Relaxed structures: Pm-3m CsPbF3(100) on I4/mmm Ca4Sb2O(001)

1 cell of CsPbF3(100) on 1 of Ca4Sb2O(001), with [001] along [010]; the film is strained by −2.5% and −2.5% in the plane and +1.2% along its normal. The learned potential PET-MAD placed the film on the substrate, for up to three pairs of terminations. DFT then relaxed up to 6 Å on each side of the interface, with the rest of the substrate held and the rest of the film rigid, and the same atoms of each slab alone.

The strained slab of Pm-3m CsPbF3(100) alone (4 Cs, 12 F and 4 Pb atoms), relaxed in r2SCAN+rVV10:
20
Lattice="4.679 0 0 0 4.679 0 0 0 30.24" pbc="T T F"
Cs 2.538 1.873 6.71
F 0.228 4.247 6.659
F 2.63 4.217 8.618
F 4.502 1.884 8.951
Pb 0.222 4.226 8.973
F 0.059 4.24 11.536
Cs 2.425 1.9 11.556
F 4.639 1.901 13.994
Pb 0.105 4.24 13.975
F 2.465 4.239 14.018
Cs 2.425 1.9 16.416
F 0.059 4.24 16.395
Pb 0.105 4.24 18.834
F 4.639 1.901 18.853
F 2.465 4.239 18.878
Cs 2.406 1.901 21.183
F 0.057 4.239 21.359
F 0.052 1.9 23.135
F 2.4 4.241 23.135
Pb 0.057 4.238 23.59

The interface (12 Ca, 4 Cs, 12 F, 3 O, 4 Pb and 6 Sb atoms), relaxed in r2SCAN+rVV10:
41
Lattice="4.679 0 0 0 4.679 0 0 0 56" pbc="T T F"
Ca 0 0 7.405
Sb 2.336 2.341 7.641
Ca 0.001 2.338 9.931
O 0 4.677 9.874
Ca 2.338 4.676 9.93
Sb 2.339 2.339 12.198
Ca 0 0 12.62
Ca 2.339 2.339 15.374
Sb 0 0 15.796
Ca 2.339 0 18.06
Ca 0 2.339 18.06
O 2.339 2.339 18.06
Sb 0 0 20.324
Ca 2.339 2.339 20.746
Ca 0 0 23.5
Sb 2.339 2.339 23.922
Ca 2.343 0 26.174
Ca 0.003 2.335 26.176
O 0.003 4.674 26.167
Sb 2.345 2.347 28.441
Ca 0.011 4.663 28.861
F 0.062 0.469 31.015
Pb 2.359 1.171 31.573
F 2.36 3.458 32.209
F 2.087 1.176 33.963
Cs 0.007 3.564 34.101
Pb 2.344 1.212 36.422
F 2.199 3.552 36.441
F 0.025 1.211 36.465
F 2.298 1.212 38.841
Cs 4.664 3.551 38.862
F 0.025 1.211 41.324
Pb 2.344 1.212 41.281
F 2.199 3.552 41.3
F 2.298 1.212 43.7
Cs 4.664 3.551 43.721
Pb 2.444 1.223 46.289
F 2.086 3.564 46.378
F 0.159 1.197 46.635
F 2.435 1.228 48.594
Cs 0.078 3.553 48.581

The strained slab of Pm-3m CsPbF3(100) alone (4 Cs, 12 F and 4 Pb atoms), relaxed in r2SCAN+rVV10:
20
Lattice="4.679 0 0 0 4.679 0 0 0 30.24" pbc="T T F"
Pb 2.326 1.15 6.651
F 4.669 1.155 7.116
F 2.326 3.489 7.114
F 2.331 1.149 8.876
Cs 4.677 3.497 9.075
Pb 2.379 1.155 11.417
F 2.233 3.495 11.436
F 0.06 1.154 11.46
F 2.333 1.155 13.837
Cs 0.02 3.494 13.857
F 0.06 1.154 16.319
Pb 2.379 1.155 16.276
F 2.233 3.495 16.295
F 2.333 1.155 18.696
Cs 0.02 3.494 18.716
Pb 2.479 1.166 21.284
F 2.121 3.508 21.373
F 0.194 1.141 21.631
F 2.469 1.172 23.589
Cs 0.113 3.496 23.576
